Relaxed surfaces of ZrSc2N2 (R-3m)

Miller indices refer to the conventional cell with roughly a = 3.2 Å, c = 23.6 Å. A slab's termination, or an adsorbate's site, needn't be the most stable one. Unless it was free, the lattice is the bulk crystal's, which may come from another functional.

A (0001) slab (4 N, 4 Sc and 2 Zr atoms), relaxed in r2SCAN+rVV10:
10
Lattice="3.2271 0 0 -1.6136 2.7948 0 0 0 27.9896" pbc="T T F"
Sc 0 0 7.511
N 1.614 0.932 8.653
Zr 0 1.863 10.017
N 0 0 11.366
Sc 1.614 0.932 12.529
Sc 0 1.863 15.461
N 0 0 16.623
Zr 1.614 0.932 17.973
N 0 1.863 19.337
Sc 0 0 20.478

A (0 1 -1 11) slab (12 N, 12 Sc and 6 Zr atoms), relaxed in r2SCAN+rVV10:
30
Lattice="3.2271 0 0 1.6136 12.9743 0 0 0 25.2596" pbc="T T F"
Sc 3.227 3.474 7.574
N 1.614 4.846 7.885
Zr 3.227 6.347 8.508
N 1.614 7.934 8.804
Sc 1.614 1.128 9.205
Sc 3.227 9.294 9.205
N 3.227 2.579 9.55
Zr 1.614 4.15 10.119
N 3.227 5.722 10.567
Sc 1.614 11.893 10.925
Sc 1.614 7.195 10.983
N 1.614 0.373 11.257
Zr 3.227 1.934 11.771
N 1.614 3.484 12.302
Sc 3.227 4.953 12.642
Sc 3.227 9.688 12.618
N 1.614 11.158 12.958
Zr 3.227 12.707 13.488
N 3.227 1.294 14.003
Sc 1.614 2.749 14.334
Sc 1.614 7.447 14.276
N 3.227 8.919 14.693
Zr 1.614 10.491 15.14
N 3.227 12.062 15.71
Sc 3.227 0.54 16.054
Sc 3.227 5.348 16.055
N 1.614 6.707 16.456
Zr 3.227 8.294 16.752
N 1.614 9.795 17.374
Sc 3.227 11.167 17.685

A (01-15) slab (10 N, 10 Sc and 5 Zr atoms), relaxed in r2SCAN+rVV10:
25
Lattice="3.2271 0 0 1.6136 9.2205 0 0 0 25.3215" pbc="T T F"
Sc 1.614 6.625 7.59
N 3.227 5.221 7.728
N 3.227 2.02 7.981
Zr 1.614 3.623 8.01
Sc 1.614 0.586 8.132
Sc 3.227 5.336 10.013
N 1.614 3.819 10.154
Zr 3.227 2.191 10.302
N 1.614 0.559 10.356
Sc 1.614 8.301 10.529
Sc 1.614 3.857 12.364
N 3.227 2.365 12.587
Zr 1.614 0.749 12.661
N 1.614 8.355 12.734
Sc 3.227 6.862 12.958
Sc 3.227 2.419 14.792
N 1.614 0.939 14.965
Zr 1.614 8.528 15.02
N 3.227 6.9 15.168
Sc 1.614 5.383 15.309
Sc 1.614 0.913 17.19
Zr 3.227 7.096 17.312
N 1.614 8.7 17.34
N 1.614 5.498 17.593
Sc 3.227 4.094 17.732

A (01-18) slab (12 N, 12 Sc and 6 Zr atoms), relaxed in r2SCAN+rVV10:
30
Lattice="3.2271 0 0 0 10.9025 0 0 0 25.9193" pbc="T T F"
Sc 0 4.066 7.552
N 1.614 5.485 7.641
Zr 0 7.073 8.017
N 1.614 8.692 8.059
Sc 0 10.101 8.247
Sc 1.614 2.062 9.535
N 0 3.556 9.652
Zr 1.614 5.182 9.959
N 0 6.803 10.154
Sc 1.614 8.321 10.326
Sc 0 0.156 11.551
N 1.614 1.65 11.691
Zr 0 3.266 11.946
N 1.614 4.869 12.223
Sc 0 6.375 12.318
Sc 1.614 9.138 13.601
N 0 10.644 13.697
Zr 1.614 1.345 13.973
N 0 2.961 14.228
Sc 1.614 4.455 14.368
Sc 0 7.192 15.593
N 1.614 8.71 15.765
Zr 0 10.331 15.96
N 1.614 1.055 16.267
Sc 0 2.549 16.385
Sc 1.614 5.412 17.672
N 0 6.821 17.86
Zr 1.614 8.44 17.902
N 0 10.028 18.279
Sc 1.614 0.545 18.367
